Relaxed point defects in Ba6ZrO8 (Fm-3m)

Each is one defect in a periodic cell, named by the atoms that it adds and removes. Nearby atoms may have rearranged, and its site needn't be the most stable one. Unless it was free, the lattice is the bulk crystal's, which may come from another functional.

Ba in place of one Zr atom (Ba25O32Zr3, charge -1, atomic moments summing to 0.8 μB), loosely relaxed in r2SCAN:
60
Lattice="0 10.7747 0 -10.7747 0 0 0 0 10.7747" pbc="T T T"
Ba -2.722 2.72 0
Ba -8.05 8.057 0
Ba -2.723 8.054 0.002
O -0.004 8.124 0
Ba -0.004 10.773 0.003
O -5.39 5.385 2.164
Ba -8.046 -0.001 2.713
O -8.073 2.705 2.704
Ba -5.392 2.679 2.677
O -2.708 2.707 2.702
Ba -0.004 2.726 2.711
Ba -8.093 5.386 2.675
Ba -2.684 5.392 2.68
Ba -0.006 8.046 2.714
O -8.071 8.068 2.702
Ba -5.386 8.094 2.679
O -2.709 8.068 2.703
Ba -2.727 10.772 2.712
O -0.002 10.768 2.658
O -0.001 5.385 3.249
O -5.389 -0.001 3.25
O -7.529 0 5.38
Zr -5.391 -0.001 5.386
O -5.386 2.171 5.38
Ba -8.094 2.678 5.392
Ba -2.677 2.674 5.388
O 0.001 3.248 5.381
O -8.607 5.388 5.383
O -2.174 5.385 5.384
Zr -0.003 5.387 5.385
O 0 7.525 5.384
Ba -8.096 8.098 5.387
Ba -2.679 8.097 5.383
O -5.389 8.603 5.384
O -3.252 10.773 5.385
O -5.386 0 7.52
O 0 5.39 7.52
Ba -8.042 0.001 8.049
Ba -0.002 2.728 8.047
O -10.771 0.007 8.117
O -8.073 2.705 8.07
Ba -5.396 2.682 8.084
O -2.709 2.704 8.071
Ba -8.093 5.381 8.089
Ba -2.679 5.387 8.088
Ba -0.004 8.05 8.051
O -8.074 8.067 8.071
Ba -5.391 8.094 8.085
O -2.708 8.069 8.069
Ba -2.731 10.773 8.052
O -5.387 5.388 8.601
O -8.125 0.006 10.766
O -10.768 2.647 10.761
Ba -8.048 2.721 10.773
O -5.385 3.247 10.77
O -7.53 5.39 10.769
Zr -5.391 5.386 10.77
O -3.25 5.385 10.772
O -5.389 7.526 10.768
O -2.657 10.77 10.772

Zr in place of one O atom (Ba24O31Zr5, charge +2, atomic moments summing to 0.9 μB), relaxed in r2SCAN:
60
Lattice="0 10.7747 0 -10.7747 0 0 0 0 10.7747" pbc="T T T"
O 0.001 2.052 0.029
Ba -2.708 2.661 0.015
Ba -8.187 2.755 0
Zr -5.408 5.11 0.044
O -7.5 5.401 0.034
O -3.323 5.381 0.034
O -10.742 8.635 0.022
Zr -0.235 10.741 0.034
O -5.426 3.148 0.134
Zr -5.55 10.699 0.056
O -2.199 10.7 0.076
O -5.348 0.185 1.985
O -5.408 5.506 2.116
O -10.738 10.751 2.138
O -8.094 2.685 2.695
O -2.72 2.683 2.708
Ba -0.021 2.726 2.721
Ba -8.115 5.386 2.735
Ba -2.703 5.387 2.731
Ba -0.019 8.041 2.731
O -8.095 8.084 2.689
Ba -5.416 8.118 2.658
O -2.73 8.09 2.684
Ba -8.182 0.008 2.805
Ba -2.653 0.003 2.779
Ba -5.414 2.767 2.816
O -0.02 5.381 3.247
O -5.407 8.663 5.27
O -5.413 2.027 5.392
Ba -8.11 2.712 5.407
Ba -2.728 2.693 5.421
O -0.025 3.218 5.4
O -8.633 5.377 5.403
O -2.178 5.372 5.404
Zr -0.028 5.37 5.407
O -0.019 7.535 5.391
Ba -8.117 8.046 5.386
Ba -2.7 8.047 5.389
O -7.495 10.744 5.375
O -3.323 10.743 5.396
Zr -5.407 10.732 5.675
O -0.025 5.377 7.556
O -5.429 10.636 7.641
Ba -5.416 7.949 8.001
Ba -0.022 8.055 8.048
Ba -8.192 10.773 8.021
O -8.14 2.708 8.065
O -2.707 2.687 8.088
Ba -0.03 2.695 8.078
Ba -8.114 5.366 8.064
Ba -2.725 5.355 8.081
O -8.096 8.077 8.087
O -2.721 8.066 8.091
Ba -2.71 10.76 8.116
Ba -5.437 2.618 8.16
O -5.413 5.381 8.746
O -0.002 10.746 8.722
O -5.353 8.765 10.587
Ba -8.184 7.967 10.765
Ba -2.652 7.993 10.772

Zr in place of one O atom (Ba24O31Zr5, charge +4), loosely relaxed in r2SCAN:
60
Lattice="0 10.7747 0 -10.7747 0 0 0 0 10.7747" pbc="T T T"
O -0.031 1.994 0.022
Ba -8.181 2.73 0.013
Ba -2.57 2.908 0.016
Zr -5.415 5.071 0.028
O -7.5 5.404 0.013
O -3.351 5.414 0.009
Ba -2.624 7.883 0.003
O -0.054 8.734 0.018
Zr -0.503 10.769 0.01
O -5.324 3.087 0.051
Zr -4.981 10.607 0.171
O -5.294 0.04 2.046
O -0.059 10.76 2.048
O -5.419 5.408 2.107
O -8.096 2.666 2.68
O -2.722 2.672 2.687
Ba -8.129 5.384 2.723
Ba -5.403 8.023 2.747
Ba -0.014 8.043 2.732
O -8.079 8.122 2.652
O -2.72 8.094 2.681
Ba -8.162 0.002 2.769
Ba -5.408 2.727 2.785
Ba -0.014 2.707 2.764
Ba -2.715 5.384 2.768
Ba -2.625 10.773 2.889
O -0.038 5.374 3.244
O -5.419 2.048 5.411
Ba -8.105 2.715 5.406
Ba -2.744 2.753 5.408
O -0.04 3.215 5.407
O -8.653 5.382 5.393
O -2.205 5.379 5.392
Zr -0.026 5.375 5.402
O -0.038 7.538 5.399
Ba -8.128 8.049 5.392
Ba -2.713 8.006 5.392
O -5.418 8.669 5.365
O -7.5 10.76 5.369
O -3.351 10.762 5.357
Zr -5.415 10.747 5.705
O -0.041 5.368 7.557
O -5.322 10.717 7.69
Ba -2.568 10.761 7.861
Ba -2.744 5.37 8.015
Ba -5.411 7.985 8.047
Ba -8.183 10.764 8.039
O -8.125 2.677 8.099
Ba -5.428 2.661 8.104
O -2.738 2.658 8.119
Ba -0.017 2.722 8.051
Ba -8.107 5.372 8.059
Ba -0.015 8.009 8.066
O -8.099 8.095 8.108
O -2.724 8.089 8.104
O -5.42 5.358 8.724
O -0.034 10.752 8.783
O -2.744 0.057 10.715
O -5.294 8.733 10.733
Ba -8.159 8.007 10.773

Zr in place of one O atom (Ba24O31Zr5, charge +6), loosely relaxed in r2SCAN:
60
Lattice="0 10.7747 0 -10.7747 0 0 0 0 10.7747" pbc="T T T"
O -10.773 1.954 0.016
Ba -8.244 2.645 0.015
Ba -2.393 2.961 0.008
Zr -5.426 4.837 0.007
O -7.516 5.136 0.024
O -3.419 5.317 0.004
Ba -2.737 7.895 0.002
O -0.162 8.66 0.02
Zr -0.488 10.715 0.032
O -2.721 0.087 0.068
Zr -4.794 0.37 0.231
O -5.439 5.481 1.947
O -10.698 10.729 2.016
O -5.116 0.231 2.114
O -8.069 8.101 2.596
Ba -5.408 8.197 2.624
O -8.033 2.603 2.66
O -2.693 2.686 2.67
Ba -0.029 8.012 2.747
O -2.754 8.128 2.652
Ba -10.76 2.749 2.76
Ba -8.091 5.358 2.754
Ba -2.728 5.411 2.774
Ba -5.367 2.8 2.904
Ba -8.146 10.747 2.877
Ba -2.495 0.015 2.996
O -0.028 5.366 3.237
O -5.44 8.692 5.296
O -5.437 2.038 5.357
Ba -8.166 2.692 5.403
Ba -2.663 2.737 5.405
O -0.039 3.18 5.392
O -8.648 5.335 5.409
O -2.205 5.348 5.396
Zr -0.031 5.371 5.4
O -0.042 7.504 5.393
Ba -8.084 7.971 5.39
Ba -2.79 7.979 5.393
O -7.546 10.737 5.423
O -3.347 10.746 5.426
Zr -5.417 10.751 5.683
O -0.052 5.344 7.559
O -5.388 0.056 7.665
Ba -5.394 2.775 7.891
Ba -2.596 10.762 7.899
Ba -0.006 2.688 8.021
Ba -2.727 5.385 8.019
Ba -0.049 8.023 8.033
Ba -8.17 10.716 7.982
O -8.063 2.59 8.15
O -2.729 2.651 8.148
Ba -8.142 5.337 8.06
O -2.771 8.087 8.131
O -8.113 8.053 8.152
Ba -5.441 8.108 8.15
O -5.46 5.424 8.844
O -0.008 10.721 8.818
O -5.669 9.464 10.555
O -5.291 2.512 10.755
Ba -8.235 7.823 10.77

Zr in place of one O atom (Ba24O31Zr5, charge -2, atomic moments summing to 1 μB), loosely relaxed in r2SCAN:
60
Lattice="0 10.7747 0 -10.7747 0 0 0 0 10.7747" pbc="T T T"
O -2.232 0.012 0.024
Zr -0.249 0.014 0.01
O -10.759 2.112 0.008
Ba -8.044 2.741 0.001
O -5.409 3.351 0.011
O -10.764 8.693 0.001
O -10.752 0.007 2.11
O -5.414 5.425 2.155
Ba -5.41 2.626 2.623
Ba -5.412 8.165 2.627
Ba -8.049 0.001 2.737
O -8.123 2.712 2.705
O -2.699 2.7 2.701
Ba -0.032 2.7 2.703
Ba -8.057 5.39 2.717
Ba -2.764 5.389 2.693
O -8.152 8.058 2.715
O -2.674 8.066 2.721
Ba -0.025 8.078 2.705
Ba -2.784 10.757 2.728
O -0.02 5.385 3.229
O -5.406 0.016 3.324
O -5.413 2.163 5.42
Ba -8.063 2.712 5.387
Ba -2.763 2.692 5.386
O -0.023 3.223 5.392
O -8.628 5.379 5.382
O -2.178 5.378 5.381
Zr -0.026 5.385 5.384
O -0.023 7.542 5.383
Ba -8.057 8.049 5.372
Ba -2.763 8.061 5.385
O -5.411 8.616 5.398
O -7.578 10.766 5.377
Zr -5.403 10.773 5.403
O -3.249 10.77 5.412
O -0.023 5.387 7.536
O -5.456 10.758 7.535
O -2.664 8.034 8.035
Ba -8.136 10.766 7.983
O -8.15 2.709 8.066
O -2.682 2.722 8.063
Ba -0.031 2.711 8.082
Ba -8.06 5.378 8.051
Ba -2.763 5.391 8.07
O -8.151 8.074 8.067
Ba -5.414 8.128 8.125
Ba -0.035 8.07 8.068
Ba -2.797 10.76 8.091
Ba -5.416 2.612 8.178
O -5.412 5.401 8.616
O -0.002 0.011 8.684
Zr -5.297 10.615 10.677
Ba -2.798 2.719 10.762
O -7.579 5.388 10.768
Zr -5.402 5.423 10.773
O -3.246 5.407 10.773
O -5.446 7.569 10.754
Ba -8.135 7.985 10.764
Ba -2.783 8.083 10.761

Zr in place of one O atom (Ba24O31Zr5, charge -4, atomic moments summing to 0.7 μB), loosely relaxed in r2SCAN:
60
Lattice="0 10.7747 0 -10.7747 0 0 0 0 10.7747" pbc="T T T"
Zr -0.226 0 0.002
O -0.008 2.115 0.005
Ba -8.084 2.73 0.004
Ba -2.786 2.678 0
Zr -5.414 5.386 0.001
O -3.262 5.384 0.001
Ba -8.08 8.047 0
O -10.747 10.77 2.058
O -5.413 5.384 2.153
Ba -5.429 2.624 2.63
Ba -5.426 8.148 2.631
Ba -2.798 0.002 2.674
Ba -0.027 2.628 2.741
O -8.154 2.73 2.72
O -2.686 2.727 2.725
Ba -8.086 5.386 2.696
Ba -2.739 5.39 2.704
O -8.151 8.047 2.72
O -2.683 8.052 2.719
Ba -0.025 8.142 2.727
Ba -8.069 0.001 2.755
O -0.022 5.388 3.225
O -5.415 10.772 3.29
Zr -5.395 0 5.394
O -3.283 0.002 5.384
O -5.409 2.167 5.387
Ba -2.719 2.649 5.388
Ba -8.106 2.663 5.393
O -0.024 3.282 5.392
O -8.619 5.386 5.383
O -2.186 5.392 5.386
Zr -0.028 5.388 5.389
O -0.015 7.498 5.385
Ba -8.099 8.109 5.391
Ba -2.711 8.127 5.387
O -5.399 8.609 5.39
O -7.51 10.77 5.397
O -5.397 0.003 7.513
O -0.029 5.388 7.551
Ba -8.066 -0.001 8.019
Ba -0.026 2.635 8.041
Ba -0.023 8.135 8.043
Ba -2.782 0.001 8.088
Ba -5.422 2.634 8.133
O -8.157 2.729 8.055
O -2.682 2.729 8.054
Ba -8.09 5.386 8.065
Ba -2.748 5.39 8.069
O -8.15 8.048 8.05
O -2.681 8.046 8.053
Ba -5.421 8.143 8.135
O -5.416 5.385 8.621
O -10.711 10.773 8.722
Zr -5.406 0.012 10.753
O -5.431 3.282 10.769
O -7.588 5.39 10.769
O -5.435 7.484 10.773
Ba -2.792 8.095 10.772
O -0.008 8.653 10.772
O -2.218 10.772 10.768

Zr in place of one O atom (Ba24O31Zr5, charge +3, atomic moments summing to 0.5 μB), loosely relaxed in r2SCAN:
60
Lattice="0 10.7747 0 -10.7747 0 0 0 0 10.7747" pbc="T T T"
O -0.013 2.043 0.032
Ba -2.679 2.669 0.021
Ba -8.245 2.805 0.012
Zr -5.413 5.052 0.031
O -7.491 5.414 0.019
O -3.346 5.359 0.025
Ba -2.646 7.981 0.003
O -10.727 8.634 0.024
Zr -5.507 10.743 0.022
Zr -0.251 10.729 0.045
O -5.458 3.059 0.061
O -2.212 10.689 0.086
O -5.339 0.182 1.944
O -5.413 5.457 2.1
O -10.726 10.748 2.139
O -8.095 2.684 2.694
O -2.728 2.678 2.702
Ba -0.025 2.717 2.736
Ba -8.114 5.391 2.74
Ba -2.704 5.378 2.731
Ba -0.015 8.041 2.731
O -8.073 8.097 2.675
Ba -5.403 8.11 2.665
O -2.737 8.088 2.684
Ba -8.158 0.008 2.795
Ba -5.414 2.755 2.821
Ba -2.646 10.77 2.792
O -0.02 5.376 3.252
O -5.413 8.679 5.316
O -5.413 2.041 5.425
Ba -8.124 2.721 5.403
Ba -2.699 2.693 5.417
O -0.02 3.211 5.407
O -8.63 5.377 5.402
O -2.183 5.372 5.406
Zr -0.032 5.371 5.406
O -0.019 7.531 5.398
Ba -8.115 8.038 5.382
Ba -2.702 8.048 5.396
O -7.488 10.759 5.36
O -3.346 10.753 5.418
Zr -5.413 10.744 5.726
O -0.02 5.37 7.563
O -5.459 10.712 7.721
Ba -5.414 7.948 8.012
Ba -8.247 10.762 7.968
O -8.116 2.684 8.091
Ba -5.425 2.691 8.085
O -2.715 2.685 8.089
Ba -0.035 2.699 8.074
Ba -8.129 5.372 8.056
Ba -2.696 5.358 8.082
Ba -0.025 8.041 8.058
O -8.094 8.08 8.089
O -2.728 8.071 8.094
Ba -2.681 10.753 8.108
O -5.414 5.349 8.732
O -0.015 10.743 8.729
O -5.34 8.82 10.587
Ba -8.157 7.979 10.765

Zr in place of one O atom (Ba24O31Zr5, charge +5, atomic moments summing to 0.3 μB), loosely relaxed in r2SCAN:
60
Lattice="0 10.7747 0 -10.7747 0 0 0 0 10.7747" pbc="T T T"
O -0.022 1.977 0.026
Ba -8.197 2.724 0.014
Ba -2.541 2.915 0.015
O -5.327 2.954 0.003
Zr -5.42 4.987 0.024
O -7.516 5.324 0.023
O -3.375 5.385 0.02
Ba -8.186 7.932 0
O -0.047 8.728 0.024
Zr -0.505 10.755 0.027
Zr -4.926 10.746 0.06
O -5.26 0.113 1.93
O -5.43 5.41 2.075
O -0.052 10.757 2.058
O -8.066 8.132 2.631
O -8.079 2.635 2.675
O -2.714 2.677 2.688
Ba -8.109 5.374 2.748
Ba -0.025 8.033 2.749
Ba -5.4 8.09 2.674
O -2.732 8.11 2.662
Ba -5.395 2.721 2.808
Ba -0.014 2.736 2.751
Ba -2.739 5.39 2.78
Ba -8.181 10.77 2.841
Ba -2.63 0.009 2.912
O -0.038 5.378 3.25
O -5.434 2.019 5.391
Ba -8.136 2.712 5.407
Ba -2.711 2.746 5.401
O -0.042 3.204 5.407
O -8.654 5.364 5.409
O -2.206 5.367 5.406
Zr -0.032 5.375 5.401
O -0.038 7.529 5.399
Ba -8.098 8.018 5.393
Ba -2.751 7.993 5.384
O -5.43 8.696 5.354
O -7.519 10.748 5.436
O -3.371 10.751 5.394
Zr -5.422 10.748 5.771
O -0.045 5.372 7.568
O -5.341 10.772 7.793
Ba -2.552 10.76 7.863
Ba -5.407 2.772 7.996
Ba -2.717 5.375 8.024
Ba -0.019 8.027 8.037
Ba -8.204 10.756 8.033
O -8.099 2.647 8.121
O -2.73 2.65 8.127
Ba -0.015 2.723 8.052
Ba -8.136 5.362 8.064
Ba -5.399 7.978 8.064
O -8.081 8.094 8.136
O -2.719 8.083 8.097
O -5.435 5.378 8.756
O -0.036 10.753 8.8
O -2.764 0.053 10.736
O -5.254 8.875 10.665
Ba -2.634 7.873 10.765

Zr in place of one O atom (Ba24O31Zr5, charge -1, atomic moments summing to 1.3 μB), loosely relaxed in r2SCAN:
60
Lattice="0 10.7747 0 -10.7747 0 0 0 0 10.7747" pbc="T T T"
Ba -8.206 2.842 0.01
Ba -8.177 7.976 0.017
Ba -2.674 8.054 -0.001
O -5.398 8.243 0.027
Zr -5.56 10.379 0.042
O -5.41 5.462 2.043
O -0.015 10.757 2.02
Ba -5.445 2.61 2.474
Ba -2.753 10.757 2.57
O -8.165 2.697 2.686
O -2.726 2.704 2.687
Ba -2.8 5.369 2.744
O -8.171 8.031 2.742
Ba -5.431 8.01 2.722
O -2.706 8.036 2.694
Ba -0.043 8.024 2.706
Ba -8.22 10.759 2.744
Ba -0.054 2.673 2.767
Ba -8.025 5.369 2.786
O -5.487 10.709 3.071
O -0.026 5.362 3.224
Zr -5.413 10.741 5.061
O -3.309 10.758 5.292
Ba -7.98 2.763 5.369
Ba -2.869 2.76 5.354
O -0.027 3.223 5.388
O -8.684 5.382 5.396
O -2.143 5.398 5.396
Zr -0.032 5.372 5.372
O -0.021 7.552 5.372
Ba -8.081 8.025 5.377
Ba -2.725 8.054 5.361
O -7.518 10.743 5.366
O -5.4 8.734 5.49
O -5.418 1.951 5.582
O -0.006 5.37 7.546
Ba -2.664 0.002 7.979
Ba -0.02 2.715 8.006
Ba -8.051 5.398 8.006
Ba -2.744 5.397 8.034
Ba -8.088 10.768 8.018
O -8.113 2.691 8.073
O -2.725 2.678 8.063
Ba -0.008 8.026 8.055
O -8.13 8.083 8.056
Ba -5.415 8.084 8.074
O -2.708 8.098 8.059
Ba -5.417 2.685 8.168
O -10.668 10.763 8.599
O -5.394 5.521 8.669
O -5.259 10.763 8.893
O -2.141 10.749 10.597
O -10.757 2.106 10.735
O -5.428 3.356 10.703
O -10.74 8.667 10.733
Zr -0.193 10.769 10.707
Ba -2.708 2.706 10.768
Zr -5.398 5.324 10.755
O -7.529 5.443 10.766
O -3.267 5.444 10.754

Zr in place of one O atom (Ba24O31Zr5, charge -3, atomic moments summing to 0.4 μB), relaxed in r2SCAN:
60
Lattice="0 10.7747 0 -10.7747 0 0 0 0 10.7747" pbc="T T T"
Ba -8.047 2.714 0.002
Ba -2.812 2.676 0.004
O -7.587 5.391 0.001
Zr -5.41 5.393 0
O -5.43 7.507 0.003
Ba -2.807 8.099 0.002
Zr -5.362 10.758 0.021
O -2.192 10.771 0.004
O -10.746 0.001 2.101
O -5.412 5.39 2.156
Ba -5.422 2.626 2.622
Ba -5.421 8.144 2.63
Ba -8.06 0.002 2.721
O -8.153 2.728 2.719
O -2.689 2.719 2.723
Ba -0.037 2.686 2.687
Ba -8.061 5.389 2.716
Ba -2.748 5.387 2.683
O -8.155 8.051 2.724
O -2.684 8.054 2.721
Ba -0.034 8.09 2.684
Ba -2.808 10.772 2.675
O -0.017 5.387 3.233
O -5.429 10.771 3.265
Zr -5.409 -0.001 5.38
O -3.258 0.002 5.387
O -5.411 2.159 5.38
Ba -8.063 2.712 5.386
Ba -2.748 2.685 5.387
O -0.018 3.228 5.39
O -8.639 5.386 5.389
O -2.183 5.387 5.386
Zr -0.035 5.387 5.387
O -0.017 7.545 5.386
Ba -8.062 8.059 5.385
Ba -2.747 8.092 5.387
O -5.411 8.615 5.385
O -7.582 10.772 5.382
O -5.427 0.002 7.481
O -0.02 5.386 7.543
O -8.153 8.056 8.046
Ba -5.422 2.625 8.15
O -8.155 2.72 8.054
O -2.688 2.718 8.055
Ba -0.037 2.685 8.09
Ba -8.063 5.388 8.062
Ba -2.751 5.387 8.09
O -2.689 8.052 8.054
Ba -0.037 8.088 8.088
Ba -8.044 10.773 8.061
Ba -2.814 10.771 8.101
Ba -5.422 8.152 8.151
O -5.412 5.392 8.616
O -10.75 0.001 8.671
Zr -0.22 0.002 10.772
O -10.754 2.106 10.773
O -5.428 3.289 10.773
O -3.257 5.389 10.773
Ba -8.061 8.053 10.772
O -10.75 8.668 10.773

Zr in place of one Ba atom (Ba23O32Zr5, charge +2), loosely relaxed in r2SCAN:
60
Lattice="0 10.7747 0 -10.7747 0 0 0 0 10.7747" pbc="T T T"
O -8.649 0.02 0.052
O -2.121 0.021 0.052
Ba -7.995 2.668 0.081
Ba -2.782 2.668 0.082
O -5.387 3.199 0.084
Zr -10.772 10.649 0.089
O -10.774 2.411 0.557
O -5.388 5.339 2.167
O -0.002 10.509 2.181
O 0.001 5.061 2.53
Ba 0 7.867 2.528
Zr -10.773 3.109 2.576
O -8.663 2.76 2.701
O -2.105 2.76 2.699
Ba -7.973 5.411 2.69
Ba -2.806 5.409 2.691
O -8.103 8.083 2.684
O -2.671 8.082 2.684
Ba -5.387 8.24 2.656
Ba -8.264 0.021 2.753
Ba -2.516 0.022 2.754
Ba -5.397 2.652 2.806
O -5.386 0.086 3.224
O 0.001 3.238 4.76
O -0.002 7.397 5.238
O -8.665 5.326 5.346
O -2.106 5.325 5.347
Zr -5.386 0.021 5.39
O -5.386 2.198 5.352
Ba -8.279 2.627 5.408
Ba -2.498 2.624 5.404
Ba -8.076 8.092 5.364
Ba -2.702 8.093 5.36
O -5.388 8.638 5.352
O -7.548 10.767 5.408
O -3.224 10.766 5.411
Zr -10.773 5.359 5.473
O -5.388 0.027 7.542
O -0.001 5.307 7.474
Ba -5.387 2.673 8.011
Ba -5.389 8.13 8.045
Ba -8.105 0.018 8.104
Ba -2.672 0.02 8.102
O -8.172 2.706 8.123
O -2.603 2.706 8.123
Ba -7.993 5.389 8.057
Ba -2.785 5.386 8.058
Ba -10.771 8.114 8.058
O -8.111 8.078 8.067
O -2.663 8.077 8.066
Ba 0 2.824 8.646
O -5.388 5.356 8.618
O -0.001 0.164 8.716
O -0.002 8.615 10.671
O -7.531 5.37 10.756
Zr -5.386 5.378 10.771
O -3.242 5.371 10.757
O -5.389 7.533 10.76
Ba -8.016 8.084 10.757
Ba -2.763 8.081 10.759
